Relaxed structures from a DFT study of gaseous Ir(OMe)3; name: trimethoxoiridium

They can include metastable forms and fragments. An ion may have rearranged or come apart. Learned potentials proposed many of the starting structures.

The neutral form of Ir(OMe)3 (3 C, 9 H, 1 Ir and 3 O atoms, singlet), relaxed in ωB97X-D3(BJ):
16
pbc="F F F"
Ir 0.311 -1.051 -0.538
C 1.35 1.365 -1.584
O 1.311 -0.053 -1.713
H 0.344 1.804 -1.695
H 1.768 1.666 -0.609
H 1.999 1.754 -2.386
C 0.971 -0.67 2.188
O 1.032 -1.557 1.075
H 1.458 -1.173 3.039
H 1.503 0.272 1.978
H -0.073 -0.441 2.459
C -2.426 -0.337 -0.421
O -1.48 -1.31 -0.856
H -2.241 0.64 -0.896
H -3.427 -0.693 -0.714
H -2.398 -0.216 0.675

The cation of Ir(OMe)3 (3 C, 9 H, 1 Ir and 3 O atoms, charge +1, doublet), relaxed in ωB97X-D3(BJ):
16
pbc="F F F"
Ir -0.284 0.053 0.209
C 0.542 1.874 2.352
O 0.809 1.099 1.162
H -0.514 1.763 2.641
H 1.204 1.5 3.145
H 0.773 2.923 2.118
C 0.385 -2.74 0.079
O -0.483 -1.701 0.579
H -0.163 -3.299 -0.693
H 1.31 -2.312 -0.337
H 0.62 -3.397 0.928
C -0.807 0.852 -2.508
O -1.276 0.695 -1.152
H 0.282 0.694 -2.567
H -1.059 1.875 -2.821
H -1.337 0.121 -3.134

The anion of Ir(OMe)3 (3 C, 9 H, 1 Ir and 3 O atoms, charge -1, doublet), relaxed in ωB97X-D3(BJ):
16
pbc="F F F"
Ir 1.375 0.214 0.252
C 0.864 0.984 -2.564
O 1.821 0.747 -1.579
H 0.496 0.042 -3.029
H -0.022 1.522 -2.171
H 1.302 1.597 -3.382
C 0.136 -0.672 2.795
O 1.319 -0.397 2.112
H -0.671 0.044 2.544
H -0.249 -1.693 2.574
H 0.309 -0.624 3.892
C -1.344 -0.384 -0.299
O -0.538 0.666 0.13
H -1.313 -1.268 0.375
H -1.087 -0.749 -1.318
H -2.398 -0.031 -0.332
